Relaxed crystal structures

BaPd3Ge2 (P6/mmm), relaxed in r2SCAN:
{"group": "P6/mmm", "cell": {"a": 6.072, "c": 3.728}, "sites": [["Ba", "1a", 0, 0, 0], ["Ge", "2c", "1/3", "2/3", 0], ["Pd", "3g", 0.5, 0, 0.5]]}

BaPd3Ge2 (Imma), relaxed in r2SCAN:
{"group": "Imma", "cell": {"a": 7.259, "b": 10.75, "c": 6.021}, "sites": [["Ba", "4e", 0, 0.25, 0.7153], ["Pd", "4c", 0.25, 0.25, 0.25], ["Pd", "8f", 0.296, 0, 0], ["Ge", "8h", 0, 0.0796, 0.1922]]}

SrPd3Ge2 (Imma), relaxed in r2SCAN:
{"group": "Imma", "cell": {"a": 7.413, "b": 10.331, "c": 5.852}, "sites": [["Sr", "4e", 0, 0.25, 0.7135], ["Pd", "4c", 0.25, 0.25, 0.25], ["Pd", "8f", 0.2953, 0, 0], ["Ge", "8h", 0, 0.0815, 0.189]]}

BaPd4Ge4 (I422), relaxed in r2SCAN:
{"group": "I422", "cell": {"a": 8.655, "c": 4.869}, "sites": [["Ba", "2a", 0, 0, 0], ["Pd", "8j", 0.3847, 0.8847, 0.25], ["Ge", "8j", 0.176, 0.676, 0.25]]}

BaRh4Ge4 (I422), no spin, relaxed in r2SCAN:
{"group": "I422", "cell": {"a": 8.561, "c": 4.669}, "sites": [["Ba", "2a", 0, 0, 0], ["Rh", "8j", 0.3819, 0.8819, 0.25], ["Ge", "8j", 0.1763, 0.6763, 0.25]]}

BaPd4As4 (I422), relaxed in r2SCAN:
{"group": "I422", "cell": {"a": 8.593, "c": 5.072}, "sites": [["Ba", "2a", 0, 0, 0], ["Pd", "8j", 0.3828, 0.8828, 0.25], ["As", "8j", 0.174, 0.674, 0.25]]}

BaPd4Ge4 (I422), relaxed in r2SCAN:
{"group": "I422", "cell": {"a": 8.68, "c": 4.788}, "sites": [["Ba", "2a", 0, 0, 0], ["Ge", "8j", 0.3828, 0.8828, 0.25], ["Pd", "8j", 0.1764, 0.6764, 0.25]]}

BaPd4Ge4 (I4/m), relaxed in r2SCAN:
{"group": "I4/m", "cell": {"a": 8.691, "c": 4.754}, "sites": [["Ba", "2a", 0, 0, 0], ["Pd", "8h", 0.1894, 0.666, 0], ["Ge", "8h", 0.3865, 0.8782, 0]]}

BaPd4Ge4 (P4/mbm), relaxed in r2SCAN:
{"group": "P4/mbm", "cell": {"a": 8.691, "c": 4.774}, "sites": [["Ba", "2a", 0, 0, 0], ["Pd", "4g", 0.1786, 0.6786, 0], ["Ge", "4g", 0.3864, 0.8864, 0], ["Pd", "4h", 0.3261, 0.8261, 0.5], ["Ge", "4h", 0.121, 0.621, 0.5]]}

Ba3Pd8Ge8 (C2), no spin, relaxed in r2SCAN:
{"group": "C2", "cell": {"a": 10.12, "b": 8.629, "c": 10.019, "beta": 121.34}, "sites": [["Ba", "2a", 0, 0, 0], ["Ba", "4c", -0.0143, 0.0034, 0.3196], ["Pd", "4c", 0.6815, 0.1749, 0.7046], ["Pd", "4c", 0.6655, 0.1782, 0.2182], ["Pd", "4c", 0.1781, 0.3278, 0.9656], ["Pd", "4c", 0.1752, 0.3268, 0.4663], ["Ge", "4c", 0.8904, 0.3756, 0.8161], ["Ge", "4c", 0.8745, 0.385, 0.3136], ["Ge", "4c", 0.3724, 0.1212, 0.0602], ["Ge", "4c", 0.388, 0.1183, 0.5704]]}
